Relaxed structures from a DFT study of these cases:
- HfCl4 adsorbed on a full inhibitor layer of butanethiol (bound by BuSH → C4H9* + S* + ½ H2; 2.7 per nm²), less one molecule per cell, on bare W(110)
- the reaction [S]* + HfCl4 → Cl* + [S]HfCl3* at a full inhibitor layer of butanethiol (bound by BuSH → C4H9* + S* + ½ H2; 2.7 per nm²) on bare W(110)
- the reaction HfCl4 → HfCl3* + Cl* at a full inhibitor layer of butanethiol (bound by BuSH → C4H9* + S* + ½ H2; 2.7 per nm²), less one molecule per cell, on bare W(110)
- HfCl4 adsorbed on a full inhibitor layer of butanethiol (bound by BuSH → C4H9* + S* + ½ H2; 2.7 per nm²) on bare W(110)
- the reaction HfCl4 → HfCl3* + Cl* at a full inhibitor layer of butanethiol (bound by BuSH → C4H9* + S* + ½ H2; 2.7 per nm²) on bare W(110)

They can include metastable forms and reference structures, such as a clean host or a free molecule. Learned potentials proposed many of the starting structures, and made any amorphous part.

A slab (C16Cl4H36HfS4W84), relaxed in r2SCAN+rVV10 with the first 42 atoms held:
145
Lattice="12.9382 0 0 -5.9863 11.47 0 0 0 27.5" pbc="T T F"
W 3.862 0.273 6
W 11.586 0.819 6
W 6.373 1.365 6
W 1.159 1.912 6
W 8.883 2.458 6
W 3.669 3.004 6
W -1.545 3.55 6
W 6.179 4.096 6
W 0.965 4.643 6
W 8.69 5.189 6
W 3.476 5.735 6
W -1.738 6.281 6
W 5.986 6.827 6
W 0.772 7.374 6
W 8.497 7.92 6
W 3.283 8.466 6
W -1.931 9.012 6
W 5.793 9.558 6
W 0.579 10.104 6
W -4.635 10.651 6
W 3.09 11.197 6
W 0 0 8.235
W 7.724 0.546 8.235
W 2.51 1.092 8.235
W 10.235 1.639 8.235
W 5.021 2.185 8.235
W -0.193 2.731 8.235
W 7.531 3.277 8.235
W 2.317 3.823 8.235
W 10.042 4.37 8.235
W 4.828 4.916 8.235
W -0.386 5.462 8.235
W 7.338 6.008 8.235
W 2.124 6.554 8.235
W -3.09 7.101 8.235
W 4.635 7.647 8.235
W -0.579 8.193 8.235
W 7.145 8.739 8.235
W 1.931 9.285 8.235
W -3.283 9.832 8.235
W 4.441 10.378 8.235
W -0.772 10.924 8.235
W -1.547 3.557 10.421
W 0.58 10.108 10.444
W 3.892 0.264 10.457
W 11.591 0.825 10.476
W 6.371 1.357 10.463
W 1.166 1.912 10.465
W 8.884 2.46 10.471
W 3.673 3.015 10.501
W 6.17 4.105 10.512
W 0.974 4.64 10.454
W 8.696 5.194 10.475
W 3.47 5.737 10.525
W -1.74 6.286 10.482
W 5.97 6.825 10.477
W 0.776 7.367 10.481
W 8.48 7.921 10.479
W 3.273 8.471 10.453
W -1.935 9.011 10.483
W 5.794 9.569 10.47
W -4.637 10.656 10.484
W 3.096 11.201 10.468
W 7.802 0.503 12.615
W 2.545 1.046 12.56
W -0.249 2.797 12.593
W 7.506 3.202 12.622
W 10.03 4.351 12.634
W -0.413 5.459 12.642
W 7.159 8.77 12.607
W 1.917 9.235 12.609
W 4.483 10.426 12.634
W -0.763 10.924 12.642
W 0.046 0.042 12.736
W 10.258 1.639 12.689
W 2.299 3.785 12.717
W 4.82 4.881 12.674
W 2.108 6.566 12.702
W -3.107 7.128 12.667
W 4.642 7.739 12.706
W -0.582 8.252 12.65
W -3.294 9.856 12.73
W 5.063 2.117 12.806
W 7.398 6.046 12.759
S 1.145 1.91 14.33
C 9.489 0.327 14.377
S 5.625 6.352 14.433
S -1.442 6.802 14.393
C 2.78 7.941 14.411
C -5.022 9.909 14.389
S 8.435 4.413 14.469
H 10.629 2.243 14.618
Cl 3.949 3.639 14.647
H 1.663 6.008 14.649
H -0.761 11.1 14.641
H 8.409 0.162 14.657
C 5.075 0.77 14.667
H 3.811 8.193 14.744
H 2.209 8.89 14.672
H 7.215 9.105 14.732
H -2.79 10.035 14.741
H -5.577 10.832 14.725
H 3.986 10.812 14.674
H 4.073 0.827 15.108
C 10.07 1.441 15.232
H 7.055 1.453 15.25
C 2.259 6.788 15.253
C -3.775 9.776 15.262
H -3.654 8.723 15.53
H 3.106 6.213 15.637
C 6.088 1.245 15.718
H 9.255 2.029 15.667
H 11.89 0.476 15.812
H 0.513 7.805 15.985
H 5.756 2.21 16.111
Hf 7.519 6.093 16.159
H 2.483 0.189 16.304
C 11.073 1.021 16.295
H -0.849 2.93 16.386
H 0.184 5.351 16.434
C 1.323 7.19 16.389
C -3.787 10.629 16.536
H 0.547 10.75 16.48
C 6.274 0.271 16.879
H -4.814 10.664 16.91
H 10.584 0.311 16.973
Cl 6.707 8.149 17.038
C 11.609 2.22 17.064
C 0.76 5.979 17.118
H 1.894 7.823 17.077
Cl 9.623 6.217 17.192
H -1.885 9.817 17.195
H 5.321 0.151 17.399
H 8.317 0.804 17.381
Cl 6.381 4.541 17.462
H 1.561 5.371 17.544
H 10.802 2.747 17.579
C -2.88 10.021 17.596
H -0.593 1.916 17.809
C 7.34 0.73 17.864
H 0.093 6.281 17.927
H -3.292 9.074 17.946
H 7.101 1.715 18.27
H -2.769 10.685 18.455
H 7.437 0.035 18.7

A slab (C16H36S4W84), relaxed in r2SCAN+rVV10 with the first 42 atoms held:
140
Lattice="12.9382 0 0 -5.9863 11.47 0 0 0 25" pbc="T T F"
W 3.862 0.273 6
W 11.586 0.819 6
W 6.373 1.365 6
W 1.159 1.912 6
W 8.883 2.458 6
W 3.669 3.004 6
W -1.545 3.55 6
W 6.179 4.096 6
W 0.965 4.643 6
W 8.69 5.189 6
W 3.476 5.735 6
W -1.738 6.281 6
W 5.986 6.827 6
W 0.772 7.374 6
W 8.497 7.92 6
W 3.283 8.466 6
W -1.931 9.012 6
W 5.793 9.558 6
W 0.579 10.104 6
W -4.635 10.651 6
W 3.09 11.197 6
W 0 0 8.235
W 7.724 0.546 8.235
W 2.51 1.092 8.235
W 10.235 1.639 8.235
W 5.021 2.185 8.235
W -0.193 2.731 8.235
W 7.531 3.277 8.235
W 2.317 3.823 8.235
W 10.042 4.37 8.235
W 4.828 4.916 8.235
W -0.386 5.462 8.235
W 7.338 6.008 8.235
W 2.124 6.554 8.235
W -3.09 7.101 8.235
W 4.635 7.647 8.235
W -0.579 8.193 8.235
W 7.145 8.739 8.235
W 1.931 9.285 8.235
W -3.283 9.832 8.235
W 4.441 10.378 8.235
W -0.772 10.924 8.235
W -1.535 3.538 10.416
W 0.575 10.112 10.447
W 3.87 0.267 10.47
W 11.59 0.82 10.476
W 6.368 1.363 10.467
W 1.163 1.906 10.48
W 8.884 2.452 10.478
W 3.669 2.984 10.492
W 6.186 4.107 10.491
W 0.976 4.637 10.463
W 8.703 5.194 10.467
W 3.473 5.755 10.495
W -1.74 6.282 10.494
W 5.971 6.832 10.46
W 0.77 7.368 10.483
W 8.482 7.915 10.477
W 3.268 8.474 10.461
W -1.944 9.003 10.49
W 5.783 9.556 10.472
W -4.628 10.659 10.497
W 3.089 11.204 10.472
W 7.787 0.517 12.644
W -0.197 2.739 12.626
W 7.546 3.237 12.633
W 2.342 3.872 12.644
W 10.056 4.314 12.6
W 4.777 4.874 12.641
W -0.424 5.459 12.65
W 7.135 8.759 12.634
W 1.908 9.243 12.607
W 4.459 10.419 12.632
W -0.781 10.922 12.618
W 2.574 1.08 12.702
W 10.276 1.628 12.701
W 5.079 2.204 12.72
W 7.322 6.064 12.697
W 2.1 6.557 12.704
W -3.122 7.096 12.702
W 4.628 7.706 12.728
W -0.592 8.263 12.659
W -3.333 9.793 12.717
W -5.949 11.448 12.677
C 9.476 0.35 14.39
C 4.384 0.891 14.399
S 1.401 2.478 14.41
S 8.519 4.688 14.381
S 5.618 6.228 14.439
S -1.42 6.845 14.419
C 2.813 7.92 14.393
C -5.08 9.881 14.459
H 8.377 0.212 14.648
H 10.579 2.295 14.604
H 5.479 2.849 14.596
H 1.65 6.014 14.642
H 3.318 0.708 14.688
H 3.858 8.153 14.723
H 2.264 8.88 14.658
H -2.83 9.916 14.74
H 3.955 10.839 14.707
H -1.091 11.391 14.685
H 7.128 9.11 14.818
H -5.562 10.852 14.763
C 10.041 1.485 15.231
C 4.93 2.037 15.229
C 2.279 6.777 15.241
C -3.808 9.696 15.286
H -3.717 8.637 15.541
H 3.118 6.173 15.596
H 9.219 2.066 15.66
H 4.099 2.605 15.656
H 11.889 0.569 15.794
H 6.776 1.127 15.793
H 0.571 7.823 16.012
H 2.188 0.134 16.308
C 11.066 1.099 16.286
C 5.953 1.652 16.289
H -0.883 3.021 16.321
H 6.929 3.585 16.384
C 1.379 7.194 16.396
H 0.215 5.372 16.459
C -3.753 10.539 16.56
H -1.604 10.36 16.799
H 10.602 0.393 16.984
H 5.485 0.936 16.972
C 11.594 2.322 17.023
C 6.468 2.859 17.058
C 0.812 5.99 17.134
H 1.977 7.815 17.074
H -4.659 10.324 17.138
C -2.515 10.22 17.386
H 10.785 2.849 17.536
H 1.612 5.366 17.541
H 5.653 3.364 17.583
H -2.529 9.178 17.714
H -0.592 2.049 17.764
H 7.213 2.566 17.8
H 0.169 6.298 17.96
H -2.447 10.853 18.272

A slab (C16Cl4H36HfS4W84), relaxed in r2SCAN+rVV10 with the first 42 atoms held:
145
Lattice="12.9382 0 0 -5.9863 11.47 0 0 0 27.5" pbc="T T F"
W 3.862 0.273 6
W 11.586 0.819 6
W 6.373 1.365 6
W 1.159 1.912 6
W 8.883 2.458 6
W 3.669 3.004 6
W -1.545 3.55 6
W 6.179 4.096 6
W 0.965 4.643 6
W 8.69 5.189 6
W 3.476 5.735 6
W -1.738 6.281 6
W 5.986 6.827 6
W 0.772 7.374 6
W 8.497 7.92 6
W 3.283 8.466 6
W -1.931 9.012 6
W 5.793 9.558 6
W 0.579 10.104 6
W -4.635 10.651 6
W 3.09 11.197 6
W 0 0 8.235
W 7.724 0.546 8.235
W 2.51 1.092 8.235
W 10.235 1.639 8.235
W 5.021 2.185 8.235
W -0.193 2.731 8.235
W 7.531 3.277 8.235
W 2.317 3.823 8.235
W 10.042 4.37 8.235
W 4.828 4.916 8.235
W -0.386 5.462 8.235
W 7.338 6.008 8.235
W 2.124 6.554 8.235
W -3.09 7.101 8.235
W 4.635 7.647 8.235
W -0.579 8.193 8.235
W 7.145 8.739 8.235
W 1.931 9.285 8.235
W -3.283 9.832 8.235
W 4.441 10.378 8.235
W -0.772 10.924 8.235
W -1.55 3.555 10.423
W 0.579 10.106 10.445
W 3.893 0.263 10.456
W 11.588 0.824 10.475
W 6.372 1.356 10.461
W 1.165 1.912 10.463
W 8.883 2.46 10.473
W 3.674 3.016 10.501
W 6.17 4.103 10.513
W 0.975 4.639 10.452
W 8.696 5.195 10.474
W 3.468 5.734 10.52
W -1.743 6.285 10.479
W 5.968 6.828 10.483
W 0.775 7.367 10.482
W 8.48 7.926 10.482
W 3.272 8.47 10.453
W -1.933 9.009 10.482
W 5.796 9.573 10.474
W -4.639 10.655 10.481
W 3.097 11.199 10.47
W 2.54 1.058 12.544
W 7.804 0.503 12.615
W -0.245 2.79 12.592
W 7.505 3.203 12.625
W 10.023 4.354 12.643
W -0.413 5.447 12.63
W 7.174 8.762 12.625
W 1.918 9.231 12.615
W 4.48 10.411 12.642
W -0.758 10.92 12.637
W 0.042 0.032 12.736
W 10.259 1.639 12.688
W 2.304 3.79 12.723
W 4.82 4.889 12.669
W 7.409 6.036 12.746
W 2.099 6.573 12.713
W -3.102 7.139 12.67
W 4.647 7.735 12.682
W -0.588 8.239 12.653
W -3.305 9.852 12.743
W 5.061 2.11 12.809
S 1.156 1.911 14.333
C 9.484 0.334 14.379
S 5.639 6.381 14.415
S -1.444 6.747 14.398
C -5.005 9.959 14.422
S 8.412 4.435 14.49
C 2.631 7.95 14.48
H 10.638 2.251 14.595
Cl 3.983 3.616 14.629
H 1.655 5.927 14.591
H -2.723 10.179 14.585
H -0.713 11.093 14.635
H 8.402 0.182 14.658
C 5.103 0.759 14.67
H 2.127 8.949 14.681
H 3.972 10.819 14.686
H 7.263 10.831 14.7
H 3.651 8.095 14.873
H 7.363 9.105 14.853
H 4.108 0.802 15.127
C 10.069 1.458 15.218
H 7.048 1.574 15.225
C 1.909 6.861 15.243
C -3.705 10.13 15.207
H 0.904 7.196 15.513
H 9.258 2.06 15.637
C 6.121 1.251 15.711
H -3.515 8.08 15.747
H -3.691 11.127 15.657
H 11.892 0.511 15.822
H 5.718 2.155 16.173
H 3.625 5.93 16.157
C -3.433 9.053 16.243
H -1.271 9.221 16.159
C 11.068 1.058 16.292
Hf 7.333 5.928 16.276
H 0.85 10.789 16.347
H -0.88 2.984 16.357
H 1.673 4.338 16.387
C 2.634 6.282 16.45
C 6.442 0.237 16.806
C -2.074 9.18 16.901
H 10.578 0.356 16.978
C 11.59 2.273 17.044
H -4.217 9.098 16.999
C 1.841 5.155 17.095
H 2.797 7.096 17.165
Cl 6.437 7.942 17.164
H -0.471 11.418 17.306
H 8.371 1.063 17.376
H 0.861 5.504 17.432
Cl 6.061 4.397 17.458
Cl 9.362 5.881 17.464
H -2.026 10.084 17.511
H 10.778 2.796 17.555
H -1.886 8.325 17.551
C 7.424 0.775 17.838
H -0.605 1.989 17.791
H 2.371 4.746 17.957
H 7.023 1.661 18.333
H 7.643 0.03 18.606

A slab (C16ClH36S3W84), relaxed in r2SCAN+rVV10 with the first 42 atoms held:
140
Lattice="12.9382 0 0 -5.9863 11.47 0 0 0 27.5" pbc="T T F"
W 3.862 0.273 6
W 11.586 0.819 6
W 6.373 1.365 6
W 1.159 1.912 6
W 8.883 2.458 6
W 3.669 3.004 6
W -1.545 3.55 6
W 6.179 4.096 6
W 0.965 4.643 6
W 8.69 5.189 6
W 3.476 5.735 6
W -1.738 6.281 6
W 5.986 6.827 6
W 0.772 7.374 6
W 8.497 7.92 6
W 3.283 8.466 6
W -1.931 9.012 6
W 5.793 9.558 6
W 0.579 10.104 6
W -4.635 10.651 6
W 3.09 11.197 6
W 0 0 8.235
W 7.724 0.546 8.235
W 2.51 1.092 8.235
W 10.235 1.639 8.235
W 5.021 2.185 8.235
W -0.193 2.731 8.235
W 7.531 3.277 8.235
W 2.317 3.823 8.235
W 10.042 4.37 8.235
W 4.828 4.916 8.235
W -0.386 5.462 8.235
W 7.338 6.008 8.235
W 2.124 6.554 8.235
W -3.09 7.101 8.235
W 4.635 7.647 8.235
W -0.579 8.193 8.235
W 7.145 8.739 8.235
W 1.931 9.285 8.235
W -3.283 9.832 8.235
W 4.441 10.378 8.235
W -0.772 10.924 8.235
W -1.557 3.557 10.443
W 0.987 4.636 10.442
W 8.711 5.189 10.438
W 3.89 0.264 10.463
W 11.583 0.828 10.479
W 6.368 1.357 10.473
W 1.168 1.91 10.468
W 8.881 2.462 10.475
W 3.677 3.014 10.517
W 6.171 4.088 10.503
W 3.48 5.735 10.526
W -1.74 6.287 10.461
W 5.979 6.822 10.471
W 0.77 7.367 10.488
W 8.477 7.935 10.469
W 3.272 8.468 10.451
W -1.933 9.004 10.492
W 5.791 9.568 10.485
W 0.57 10.101 10.451
W -4.644 10.654 10.492
W 3.092 11.201 10.474
W 7.792 0.51 12.615
W 2.543 1.038 12.569
W -0.211 2.753 12.592
W 7.561 3.277 12.596
W 10.032 4.383 12.629
W -0.344 5.42 12.602
W 7.378 5.984 12.635
W -3.151 7.113 12.632
W 7.117 8.732 12.629
W 1.897 9.234 12.605
W 4.456 10.445 12.644
W -0.78 10.905 12.641
W 0.032 0.014 12.742
W 10.255 1.682 12.72
W 2.331 3.793 12.739
W 4.87 4.937 12.694
W 2.096 6.557 12.722
W 4.567 7.749 12.703
W -0.623 8.197 12.672
W 5.062 2.116 12.809
W -3.326 9.822 12.752
C 9.456 0.378 14.395
S 1.197 1.934 14.359
S -1.678 6.332 14.356
S 5.903 6.575 14.39
C 2.687 7.93 14.45
C -5.073 9.922 14.448
H 10.595 2.305 14.624
Cl 4.047 3.682 14.65
H 1.678 5.935 14.636
H -0.818 11.1 14.636
H 8.371 0.225 14.662
C 5.027 0.77 14.672
H 2.211 8.942 14.654
H -2.795 9.974 14.683
H 7.258 10.834 14.725
H 3.949 10.863 14.692
H 3.722 8.064 14.83
H 7.234 9.106 14.86
H 4.019 0.826 15.102
C 10.036 1.498 15.245
H 6.962 1.555 15.298
C 1.953 6.872 15.256
C -3.785 9.966 15.272
H 0.964 7.242 15.544
H 9.222 2.088 15.676
H -3.803 7.865 15.68
H 11.853 0.53 15.815
C 6.022 1.221 15.755
H -3.718 10.926 15.794
H 3.693 5.971 16.139
C -3.659 8.795 16.241
H -1.496 8.765 16.244
C 11.047 1.087 16.304
H 5.613 2.106 16.253
H -0.858 2.988 16.344
H 0.734 10.73 16.292
H 1.764 4.363 16.438
C 2.706 6.316 16.458
C 6.313 0.146 16.799
H 10.561 0.395 17.002
C 11.611 2.291 17.044
C -2.322 8.776 16.962
H -4.481 8.86 16.962
C 1.936 5.19 17.134
H 2.874 7.141 17.16
H -0.617 11.295 17.253
H 8.231 0.922 17.447
H 0.959 5.537 17.48
H 10.82 2.829 17.573
H -2.227 7.888 17.59
H -2.204 9.655 17.599
H -0.573 1.994 17.774
C 7.275 0.619 17.88
H 2.48 4.796 17.993
H 6.87 1.481 18.414
H 1.489 11.305 18.613

A molecule (Cl3HfS, net moment 1 μB), relaxed in r2SCAN+rVV10:
5
Cl3HfS
S 0.613 -0.822 -2.089
Hf -0.024 0.023 0.054
Cl -1.64 -1.342 0.974
Cl 1.931 -0.009 1.267
Cl -0.88 2.15 -0.205

A slab (C12Cl4H27HfS3W84), relaxed in r2SCAN+rVV10 with the first 42 atoms held:
131
Lattice="12.9382 0 0 -5.9863 11.47 0 0 0 25" pbc="T T F"
W 3.862 0.273 6
W 11.586 0.819 6
W 6.373 1.365 6
W 1.159 1.912 6
W 8.883 2.458 6
W 3.669 3.004 6
W -1.545 3.55 6
W 6.179 4.096 6
W 0.965 4.643 6
W 8.69 5.189 6
W 3.476 5.735 6
W -1.738 6.281 6
W 5.986 6.827 6
W 0.772 7.374 6
W 8.497 7.92 6
W 3.283 8.466 6
W -1.931 9.012 6
W 5.793 9.558 6
W 0.579 10.104 6
W -4.635 10.651 6
W 3.09 11.197 6
W 0 0 8.235
W 7.724 0.546 8.235
W 2.51 1.092 8.235
W 10.235 1.639 8.235
W 5.021 2.185 8.235
W -0.193 2.731 8.235
W 7.531 3.277 8.235
W 2.317 3.823 8.235
W 10.042 4.37 8.235
W 4.828 4.916 8.235
W -0.386 5.462 8.235
W 7.338 6.008 8.235
W 2.124 6.554 8.235
W -3.09 7.101 8.235
W 4.635 7.647 8.235
W -0.579 8.193 8.235
W 7.145 8.739 8.235
W 1.931 9.285 8.235
W -3.283 9.832 8.235
W 4.441 10.378 8.235
W -0.772 10.924 8.235
W -1.548 3.547 10.411
W 5.963 6.829 10.437
W 3.887 0.259 10.475
W 11.593 0.821 10.469
W 6.371 1.352 10.474
W 1.167 1.893 10.463
W 8.874 2.453 10.486
W 3.67 3.005 10.481
W 6.177 4.105 10.484
W 0.98 4.634 10.469
W 8.683 5.201 10.477
W 3.472 5.743 10.477
W -1.745 6.282 10.493
W 0.772 7.37 10.48
W 8.49 7.925 10.479
W 3.276 8.465 10.473
W -1.942 9.003 10.503
W 5.802 9.569 10.472
W 0.578 10.116 10.46
W -4.628 10.661 10.502
W 3.098 11.203 10.475
W 2.615 1.076 12.647
W -0.241 2.778 12.596
W 7.548 3.259 12.65
W 2.303 3.817 12.611
W 10.061 4.309 12.612
W -0.427 5.446 12.648
W 7.283 6.042 12.648
W -0.569 8.216 12.646
W 7.102 8.691 12.612
W 1.933 9.227 12.607
W 4.47 10.433 12.627
W 0.076 0.03 12.726
W 7.788 0.525 12.691
W 10.274 1.635 12.701
W 5.014 2.192 12.683
W 4.832 4.919 12.651
W 2.126 6.537 12.714
W -3.124 7.075 12.719
W 4.624 7.676 12.664
W -3.314 9.829 12.735
W -0.703 10.907 12.726
S 1.19 1.997 14.341
C -5.07 9.922 14.348
C 9.522 0.361 14.386
S 8.49 4.84 14.364
S -1.381 6.828 14.427
C 2.843 7.881 14.387
H 10.752 2.242 14.542
H 1.759 5.912 14.584
H 2.409 8.9 14.636
H 7.182 9.061 14.639
H 8.421 0.264 14.675
H 3.917 7.968 14.722
H -2.879 9.594 14.737
H 3.985 10.842 14.702
H 7.25 10.808 14.691
Cl 4.93 3.681 14.883
C 10.131 1.493 15.188
C 2.132 6.827 15.213
Hf 5.52 1.196 15.323
C -3.858 9.842 15.27
Cl -0.45 10.265 15.33
H 9.341 2.136 15.572
H 1.188 7.224 15.594
H -3.663 10.816 15.721
H 8.756 7.795 15.844
H 11.916 0.508 15.863
H 3.949 5.931 15.904
H 2.15 4.192 16.174
C 11.1 1.1 16.292
H -0.79 2.998 16.318
C 2.97 6.193 16.314
C -4.026 8.76 16.34
Cl 3.655 1.27 16.787
Cl 7.277 1.685 16.823
H -1.959 8.336 16.831
C 2.299 4.973 16.925
H 7.984 8.99 16.877
H 10.564 0.447 16.99
C 11.65 2.32 17.017
H 3.143 6.96 17.077
H 1.322 5.228 17.343
C -2.87 8.677 17.323
H 10.843 2.874 17.503
H 2.908 4.542 17.721
H -0.562 2.035 17.778
H -2.666 9.651 17.773
H -3.102 7.972 18.122

A slab (C12Cl4H27HfS3W84), relaxed in r2SCAN+rVV10 with the first 42 atoms held:
131
Lattice="12.9382 0 0 -5.9863 11.47 0 0 0 25" pbc="T T F"
W 3.862 0.273 6
W 11.586 0.819 6
W 6.373 1.365 6
W 1.159 1.912 6
W 8.883 2.458 6
W 3.669 3.004 6
W -1.545 3.55 6
W 6.179 4.096 6
W 0.965 4.643 6
W 8.69 5.189 6
W 3.476 5.735 6
W -1.738 6.281 6
W 5.986 6.827 6
W 0.772 7.374 6
W 8.497 7.92 6
W 3.283 8.466 6
W -1.931 9.012 6
W 5.793 9.558 6
W 0.579 10.104 6
W -4.635 10.651 6
W 3.09 11.197 6
W 0 0 8.235
W 7.724 0.546 8.235
W 2.51 1.092 8.235
W 10.235 1.639 8.235
W 5.021 2.185 8.235
W -0.193 2.731 8.235
W 7.531 3.277 8.235
W 2.317 3.823 8.235
W 10.042 4.37 8.235
W 4.828 4.916 8.235
W -0.386 5.462 8.235
W 7.338 6.008 8.235
W 2.124 6.554 8.235
W -3.09 7.101 8.235
W 4.635 7.647 8.235
W -0.579 8.193 8.235
W 7.145 8.739 8.235
W 1.931 9.285 8.235
W -3.283 9.832 8.235
W 4.441 10.378 8.235
W -0.772 10.924 8.235
W 3.878 0.251 10.439
W -1.544 3.542 10.41
W 8.688 5.196 10.45
W 5.951 6.829 10.444
W 11.594 0.821 10.475
W 6.387 1.379 10.487
W 1.164 1.901 10.467
W 8.869 2.442 10.497
W 3.668 3.008 10.478
W 6.181 4.097 10.498
W 0.97 4.634 10.469
W 3.465 5.736 10.49
W -1.748 6.284 10.494
W 0.776 7.366 10.485
W 8.485 7.921 10.488
W 3.281 8.465 10.477
W -1.951 8.989 10.485
W 5.807 9.561 10.475
W 0.585 10.117 10.452
W -4.629 10.654 10.501
W 3.1 11.198 10.481
W 2.635 1.096 12.612
W 5.043 2.117 12.617
W -0.241 2.77 12.606
W 2.304 3.822 12.639
W 10.033 4.297 12.566
W 7.278 6.028 12.636
W -0.573 8.241 12.639
W 7.12 8.701 12.641
W 1.917 9.247 12.64
W 4.481 10.428 12.626
W -0.776 10.868 12.575
W 0.066 0.012 12.717
W 7.755 0.479 12.733
W 10.26 1.627 12.707
W 7.561 3.332 12.701
W 4.79 4.919 12.711
W -0.425 5.455 12.661
W 2.108 6.538 12.705
W 4.604 7.683 12.676
W -3.319 9.805 12.749
W -3.129 7.054 12.761
S 1.274 2.078 14.339
C 9.563 0.302 14.434
S 8.752 5.174 14.422
S -1.332 6.874 14.431
C 2.793 7.908 14.41
C -4.991 9.972 14.393
Cl 6.657 1.956 14.59
H 10.594 2.3 14.601
H 2.406 8.96 14.631
H -2.715 10.054 14.626
H 4.133 10.831 14.725
H -5.652 10.857 14.672
H 8.524 0.057 14.765
H 1.884 5.927 14.782
H 3.856 7.964 14.768
H 7.345 9.116 14.789
C 10.083 1.486 15.241
Cl 4.379 4.414 15.211
C -3.714 10.091 15.224
Hf 6.423 5.704 15.337
C 1.987 6.949 15.279
H 0.966 7.324 15.335
H -3.649 11.104 15.631
H 9.241 2.037 15.669
H 11.954 0.634 15.842
H -3.616 8.051 15.887
C 11.117 1.164 16.31
H -0.88 3.115 16.283
C -3.541 9.052 16.324
H -1.376 9.13 16.349
Cl 5.988 7.731 16.474
H 3.534 6.421 16.712
C 2.479 6.685 16.701
H 1.762 4.647 16.842
H 10.666 0.473 17.03
C 11.61 2.425 17.004
H -4.375 9.154 17.025
C -2.213 9.219 17.047
Cl 7.106 4.389 17.216
H 2.39 7.629 17.251
C 1.65 5.598 17.37
H 0.588 5.854 17.367
H 10.786 2.946 17.497
H -2.15 10.198 17.528
H -0.574 2.194 17.757
H -2.088 8.457 17.816
H 1.961 5.445 18.404

A slab (C12Cl4H27HfS3W84), relaxed in r2SCAN+rVV10 with the first 42 atoms held:
131
Lattice="12.9382 0 0 -5.9863 11.47 0 0 0 25" pbc="T T F"
W 3.862 0.273 6
W 11.586 0.819 6
W 6.373 1.365 6
W 1.159 1.912 6
W 8.883 2.458 6
W 3.669 3.004 6
W -1.545 3.55 6
W 6.179 4.096 6
W 0.965 4.643 6
W 8.69 5.189 6
W 3.476 5.735 6
W -1.738 6.281 6
W 5.986 6.827 6
W 0.772 7.374 6
W 8.497 7.92 6
W 3.283 8.466 6
W -1.931 9.012 6
W 5.793 9.558 6
W 0.579 10.104 6
W -4.635 10.651 6
W 3.09 11.197 6
W 0 0 8.235
W 7.724 0.546 8.235
W 2.51 1.092 8.235
W 10.235 1.639 8.235
W 5.021 2.185 8.235
W -0.193 2.731 8.235
W 7.531 3.277 8.235
W 2.317 3.823 8.235
W 10.042 4.37 8.235
W 4.828 4.916 8.235
W -0.386 5.462 8.235
W 7.338 6.008 8.235
W 2.124 6.554 8.235
W -3.09 7.101 8.235
W 4.635 7.647 8.235
W -0.579 8.193 8.235
W 7.145 8.739 8.235
W 1.931 9.285 8.235
W -3.283 9.832 8.235
W 4.441 10.378 8.235
W -0.772 10.924 8.235
W -1.547 3.547 10.41
W 5.962 6.827 10.436
W 3.886 0.259 10.475
W 11.593 0.82 10.467
W 6.373 1.354 10.474
W 1.166 1.894 10.462
W 8.872 2.453 10.486
W 3.669 3.005 10.483
W 6.178 4.104 10.488
W 0.98 4.634 10.471
W 8.683 5.202 10.475
W 3.472 5.743 10.478
W -1.746 6.282 10.496
W 0.772 7.37 10.48
W 8.491 7.925 10.481
W 3.277 8.466 10.474
W -1.942 9 10.501
W 5.803 9.569 10.472
W 0.578 10.117 10.459
W -4.629 10.662 10.5
W 3.098 11.203 10.476
W 2.617 1.081 12.642
W -0.241 2.778 12.596
W 2.303 3.82 12.612
W 10.066 4.303 12.605
W 7.276 6.043 12.645
W -0.567 8.217 12.643
W 7.104 8.69 12.612
W 1.935 9.23 12.608
W 4.47 10.432 12.629
W 0.073 0.028 12.722
W 7.785 0.525 12.694
W 10.274 1.631 12.699
W 5.017 2.191 12.683
W 7.553 3.266 12.653
W 4.833 4.918 12.654
W -0.43 5.448 12.654
W 2.126 6.538 12.711
W -3.128 7.062 12.73
W 4.625 7.678 12.666
W -3.315 9.827 12.729
W -0.703 10.906 12.723
S 1.187 1.991 14.338
C -5.055 9.928 14.346
C 9.522 0.36 14.389
S 8.521 4.884 14.357
S -1.368 6.849 14.433
C 2.843 7.882 14.385
H 10.774 2.222 14.55
H 1.769 5.909 14.586
H 2.406 8.9 14.637
H 8.423 0.263 14.683
H 3.918 7.972 14.719
H 7.222 9.059 14.658
H -2.83 9.705 14.658
H 3.983 10.838 14.702
H 7.253 10.811 14.682
Cl 4.931 3.686 14.884
C 10.143 1.484 15.195
C 2.139 6.826 15.214
C -3.813 9.895 15.222
Hf 5.525 1.197 15.325
Cl -0.464 10.262 15.362
H 9.36 2.134 15.581
H 1.195 7.221 15.597
H -3.643 10.877 15.666
H -4.081 7.849 15.832
H 11.915 0.474 15.87
H 3.958 5.931 15.898
H 2.148 4.201 16.189
C 11.104 1.072 16.3
H -0.763 2.957 16.345
C 2.982 6.197 16.314
C -3.851 8.813 16.3
H -2.854 8.722 16.739
Cl 3.66 1.274 16.79
Cl 7.28 1.717 16.814
C 2.315 4.982 16.937
H 10.558 0.421 16.991
C 11.664 2.281 17.036
H 7.057 9.226 16.971
H 3.162 6.969 17.071
H 1.346 5.244 17.37
C 8.068 9.151 17.381
H 10.862 2.841 17.522
H 2.934 4.548 17.723
H -0.555 1.982 17.8
H -4.628 10.106 17.856
H 8.053 8.383 18.155
